Relaxed structures: Pm-3m CsCl(110) on Cmc21 BaMgF4(010)

3 cells of CsCl(110) on 3 of BaMgF4(010), with [1-11] along [10-1]; the film is strained by +0.4% and −0.4% in the plane and +0.0% along its normal. The learned potential PET-MAD placed the film on the substrate, for up to three pairs of terminations. DFT then relaxed up to 6 Å on each side of the interface, with the rest of the substrate held and the rest of the film rigid, and the same atoms of each slab alone.

The interface (18 Ba, 21 Cl, 21 Cs, 72 F and 18 Mg atoms), relaxed in r2SCAN+rVV10:
150
Lattice="4.1085 5.7646 0 -8.217 5.7646 0 0 0 53.76" pbc="T T F"
F -2.054 4.315 6.976
F 2.054 4.315 6.976
F -2.054 10.079 6.976
F -6.163 7.196 7.352
F -2.054 7.196 7.352
F 2.054 7.196 7.352
Ba -4.111 2.891 7.84
Ba -0.003 2.891 7.84
Ba -4.111 8.656 7.84
Mg -6.162 5.606 8.417
Mg -2.054 5.606 8.417
Mg 2.055 5.606 8.417
F -4.109 5.572 8.588
F 0 5.572 8.588
F -4.109 11.337 8.588
F -2.055 3.886 9.498
F 2.054 3.886 9.498
F -2.055 9.651 9.498
F -6.163 6.726 10.05
F -2.054 6.726 10.05
F 2.054 6.726 10.05
F 0.001 2.664 10.879
F -4.108 8.429 10.879
F 0.001 8.429 10.879
Mg -2.053 2.69 11.021
Mg -6.161 8.455 11.021
Mg -2.053 8.455 11.021
Ba -4.109 5.752 11.849
Ba 0 5.752 11.849
Ba -4.109 11.516 11.849
F -2.054 4.199 12.208
F 2.054 4.199 12.208
F -2.054 9.963 12.208
F -2.054 1.515 12.576
F -6.163 7.279 12.576
F -2.054 7.279 12.576
F -4.108 4.397 14.098
F 0 4.397 14.098
F -4.109 10.162 14.098
F 0 1.317 14.466
F -4.108 7.081 14.466
F 0 7.081 14.466
Ba -2.054 2.869 14.825
Ba -6.163 8.634 14.825
Ba -2.054 8.634 14.825
Mg -4.109 5.569 15.651
Mg 0 5.569 15.651
Mg -4.109 11.334 15.651
F -6.163 5.54 15.775
F -2.054 5.54 15.775
F 2.054 5.54 15.775
F -4.109 3.819 16.58
F 0 3.819 16.58
F -4.109 9.584 16.58
F 0 0.937 17.216
F -4.108 6.702 17.216
F 0 6.702 17.216
F -2.054 2.657 18.021
F -6.163 8.422 18.021
F -2.054 8.422 18.021
Mg 0 2.687 18.145
Mg -4.108 8.452 18.145
Mg 0 8.452 18.145
Ba -6.163 5.752 18.971
Ba -2.054 5.752 18.971
Ba 2.054 5.752 18.971
F -4.108 4.199 19.33
F 0 4.199 19.33
F -4.108 9.963 19.33
F 0 1.515 19.698
F -4.108 7.279 19.698
F 0 7.279 19.698
F -6.163 4.397 21.22
F -2.054 4.397 21.22
F 2.054 4.397 21.22
F -6.163 7.081 21.588
F -2.054 7.081 21.588
F 2.054 7.081 21.588
Ba 0.014 2.859 21.942
Ba -0.003 8.632 21.929
Ba -4.115 8.634 21.959
Mg -1.992 5.571 22.749
Mg -6.246 5.58 22.778
Mg 2.07 5.58 22.811
F -4.13 11.271 22.802
F 0.019 5.534 22.865
F -4.1 5.603 22.892
F 1.953 3.828 23.741
F -1.919 9.589 23.695
F -2.079 3.876 23.84
F -1.931 6.717 24.291
F -6.322 6.762 24.35
F 2.091 6.759 24.38
F -4.09 8.337 24.856
Mg -2.12 8.445 25.309
F -0.026 8.399 25.325
Mg -2.072 2.651 25.432
Mg -6.037 8.541 25.355
F 0.024 2.762 25.511
Ba -4.12 5.605 25.564
Ba -0.073 5.691 26.129
F -2.124 10.094 26.268
F 2.259 4.356 26.493
F -2.176 4.216 26.563
Ba 0.197 0.298 26.689
F -2.34 7.167 26.749
F -5.73 7.293 26.83
F 1.917 7.197 26.984
Cs -3.06 3.132 29.243
Cl -0.825 5.927 29.33
Cs -4.164 7.088 29.29
Cl 0.257 2.03 29.377
Cl -2.457 10.075 29.382
Cs 2.294 4.849 29.594
Cl -3.688 5.053 32.224
Cs -1.629 7.948 32.23
Cs -0.375 4.017 32.293
Cs -7.125 6.005 32.26
Cl 1.717 6.924 32.287
Cl -5.078 8.83 32.301
Cl 0.385 2.136 35.152
Cs -3.039 3.096 35.152
Cs 2.439 5.018 35.152
Cl -0.985 5.979 35.152
Cs -4.408 6.939 35.152
Cl -2.354 9.822 35.152
Cs -0.3 4.057 38.045
Cl -3.724 5.018 38.045
Cs -7.147 5.979 38.045
Cl 1.754 6.939 38.045
Cs -1.669 7.9 38.045
Cl -5.093 8.861 38.045
Cl 0.385 2.136 40.938
Cs -3.039 3.096 40.938
Cs 2.439 5.018 40.938
Cl -0.985 5.979 40.938
Cs -4.408 6.939 40.938
Cl -2.354 9.822 40.938
Cs -0.291 4.064 43.847
Cs -7.138 5.985 43.847
Cs -1.66 7.907 43.847
Cl -3.722 5.018 43.868
Cl 1.756 6.94 43.868
Cl -5.092 8.861 43.868
Cl 0.379 2.133 46.711
Cs -3.04 3.095 46.733
Cs 2.438 5.017 46.733
Cl -0.99 5.976 46.711
Cs -4.409 6.938 46.733
Cl -2.36 9.819 46.711

The strained slab of Pm-3m CsCl(110) alone (21 Cl and 21 Cs atoms), relaxed in r2SCAN+rVV10:
42
Lattice="4.1085 5.7646 0 -8.217 5.7646 0 0 0 30.72" pbc="T T F"
Cl 0.39 2.121 6.688
Cs -3.033 3.074 6.674
Cs 2.454 5.006 6.669
Cl -0.979 5.959 6.697
Cs -4.396 6.918 6.666
Cl -2.351 9.803 6.683
Cl -3.72 4.996 9.545
Cs -7.136 5.963 9.549
Cl 1.765 6.925 9.538
Cl -5.077 8.843 9.537
Cs -0.281 4.042 9.551
Cs -1.657 7.883 9.559
Cl 0.401 2.119 12.474
Cs -3.023 3.079 12.474
Cs 2.455 5.001 12.474
Cl -0.969 5.962 12.474
Cs -4.393 6.922 12.474
Cl -2.338 9.805 12.474
Cs -0.284 4.04 15.366
Cl -3.708 5.001 15.366
Cs -7.132 5.962 15.366
Cl 1.77 6.922 15.366
Cs -1.654 7.883 15.366
Cl -5.077 8.844 15.366
Cl 0.401 2.119 18.259
Cs -3.023 3.079 18.259
Cs 2.455 5.001 18.259
Cl -0.969 5.962 18.259
Cs -4.393 6.922 18.259
Cl -2.338 9.805 18.259
Cs -0.275 4.046 21.168
Cl -3.707 5.001 21.189
Cs -7.123 5.968 21.168
Cl 1.771 6.922 21.189
Cs -1.645 7.889 21.168
Cl -5.076 8.844 21.189
Cl 0.395 2.116 24.032
Cl -0.975 5.959 24.032
Cl -2.344 9.802 24.032
Cs -3.024 3.078 24.054
Cs 2.454 5 24.054
Cs -4.393 6.921 24.054
